Relaxed crystal structures

WRe2Co (Cmcm), relaxed in r2SCAN:
{"group": "Cmcm", "cell": {"a": 5.384, "b": 9.393, "c": 4.408}, "sites": [["Co", "4c", 0, 0.3328, 0.25], ["W", "4c", 0, 0.8301, 0.25], ["Re", "8g", 0.2491, 0.0793, 0.25]]}

Co5Ni3B4 (Amm2), relaxed in r2SCAN:
{"group": "Amm2", "cell": {"a": 4.158, "b": 7.053, "c": 7.015}, "sites": [["Co", "2a", 0, 0, 0.168], ["Co", "2a", 0, 0, 0.8413], ["Ni", "4d", 0, 0.3327, 0.0044], ["Ni", "2b", 0.5, 0, 0.6704], ["Co", "2b", 0.5, 0, 0.3325], ["Co", "4e", 0.5, 0.1602, 0.0025], ["B", "8f", 0.2467, 0.2512, 0.7538]]}

CrFeCo4Si2 (P4/mmm), relaxed in r2SCAN:
{"group": "P4/mmm", "cell": {"a": 3.952, "c": 5.6}, "sites": [["Fe", "1a", 0, 0, 0], ["Cr", "1d", 0.5, 0.5, 0.5], ["Si", "1b", 0, 0, 0.5], ["Si", "1c", 0.5, 0.5, 0], ["Co", "4i", 0, 0.5, 0.2454]]}

Ti2Fe3Co8Si3 (P4/mmm), relaxed in r2SCAN:
{"group": "P4/mmm", "cell": {"a": 5.692, "c": 5.669}, "sites": [["Ti", "1a", 0, 0, 0], ["Ti", "1c", 0.5, 0.5, 0], ["Fe", "2e", 0, 0.5, 0.5], ["Fe", "1d", 0.5, 0.5, 0.5], ["Si", "2f", 0, 0.5, 0], ["Si", "1b", 0, 0, 0.5], ["Co", "8r", 0.2494, 0.2494, 0.2554]]}

CrFeCo3RhSi2 (Pmm2), relaxed in r2SCAN:
{"group": "Pmm2", "cell": {"a": 4.03, "b": 4.013, "c": 5.726}, "sites": [["Fe", "1a", 0, 0, 0], ["Cr", "1d", 0.5, 0.5, 0.5265], ["Si", "1a", 0, 0, 0.5209], ["Si", "1d", 0.5, 0.5, 0.0069], ["Rh", "1b", 0, 0.5, 0.2638], ["Co", "1c", 0.5, 0, 0.2572], ["Co", "1b", 0, 0.5, 0.7718], ["Co", "1c", 0.5, 0, 0.7706]]}

Mn2Co3IrSi2 (P-4m2), relaxed in r2SCAN:
{"group": "P-4m2", "cell": {"a": 4.029, "c": 5.732}, "sites": [["Ir", "1a", 0, 0, 0], ["Co", "1b", 0.5, 0.5, 0], ["Co", "1c", 0.5, 0.5, 0.5], ["Co", "1d", 0, 0, 0.5], ["Mn", "2g", 0, 0.5, 0.2658], ["Si", "2g", 0, 0.5, 0.7423]]}

Mn2Co3IrSi2 (Pn-3m), relaxed in r2SCAN:
{"group": "Pn-3m", "origin": 1, "cell": {"a": 5.72}, "sites": [["Ir", "2a", 0, 0, 0], ["Co", "6d", 0, 0.5, 0.5], ["Mn", "4b", 0.25, 0.25, 0.25], ["Si", "4c", 0.75, 0.75, 0.75]]}

Mn5Co8Ir2Si5 (I4/m), relaxed in r2SCAN:
{"group": "I4/m", "cell": {"a": 9, "c": 5.65}, "sites": [["Ir", "4d", 0, 0.5, 0.25], ["Co", "16i", 0.2006, 0.096, 0.2488], ["Mn", "2a", 0, 0, 0], ["Mn", "8h", 0.3925, 0.2118, 0], ["Si", "2b", 0, 0, 0.5], ["Si", "8h", 0.2922, 0.8949, 0]]}
